Crystal record: Ba4W2SO7 (C2/m)

This crystal was derived from Ba2MoO4 (I4/mmm; itself a constructed crystal) by replacing 12.5% of the O by S in an ordered pattern, then replacing Mo by W.

How was it computed?
Structure relaxed by r2SCAN in our DFT code. Relaxed separately: the hybrid HSE06 (our DFT code), PBEsol (our DFT code) and the machine-learned potential PET-MAD-S 1.6.

Computing times, on virtual CPUs of a shared AMD EPYC server
Method | k-points | One run
r2SCAN (our DFT code) | 6×6×6 | 2.1 min on 1 CPU
r2SCAN (VASP) | 6×6×6 | not given
PBEsol (our DFT code) | 6×6×6 | 87 s on 1 CPU
mBEEF (VASP) | 6×6×6 | not given
r2SCAN+rVV10 (our DFT code) | 6×6×6 | 72 s on 6 CPUs
HSE06 (our DFT code) | 6×6×6 | 68 s on 8 CPUs
PET-MAD-S 1.6 | n/a | under 1 s on 1 CPU
One run is the wall time to compute the 14-atom cell from scratch, at fixed geometry with those k-points, plus any analysis of its bands, orbitals and charges, which differs between methods.

The formation energy's elemental references include the S8 molecule. HSE06 tends to make a metal's bands too wide and its moments too large, so a GGA is often nearer to measurement. The density of states is a broadened average over interpolated bands, and can be 20% or more from the value at the Fermi level itself. A review of the runs doubts the band gap from HSE06 (our DFT code), as a missing or small moment may come from starting with too little spin, or none.

Where are the atoms?
data_Ba4W2SO7
_symmetry_space_group_name_H-M 'C2/m'
_symmetry_Int_Tables_number 12
_cell_length_a 5.898
_cell_length_b 13.614
_cell_length_c 5.888
_cell_angle_alpha 90
_cell_angle_beta 94.45
_cell_angle_gamma 90
loop_
_atom_site_label
_atom_site_fract_x
_atom_site_fract_y
_atom_site_fract_z
S1 0 0 0.5
O1 0 0.5 0
O2 0 0 0
O3 0 0.5 0.5
O4 0.2777 0.1532 0.2247
W1 0.261 0 0.2395
Ba1 0.2383 0.3474 0.2384

What does the calculation predict?
Property | r2SCAN | HSE06 | PBEsol | PET-MAD-S 1.6
Formation energy (eV/atom) | −2.397 | −2.168 | −2.287 | n/a
Volume per atom (Å³) | 16.83 | 16.67 | 16.45 | 16.79
Bulk modulus (GPa) | n/a | n/a | 118 | 115
Density of states within 0.4 eV of E_F (states/eV per atom) | 0.32 | 0.23 | 0.36 | n/a
Shear modulus (GPa) | n/a | n/a | 48 | 47
Debye temperature from elasticity (K) | n/a | n/a | 329 | 326
Highest phonon at Γ (cm⁻¹) | n/a | n/a | 656 | 605

It has no band gap in r2SCAN, and the states at the Fermi level are mainly W d. It has none in HSE06 either.

What is known of its stability?
At 0 K, PBEsol finds no imaginary vibration at the zone centre.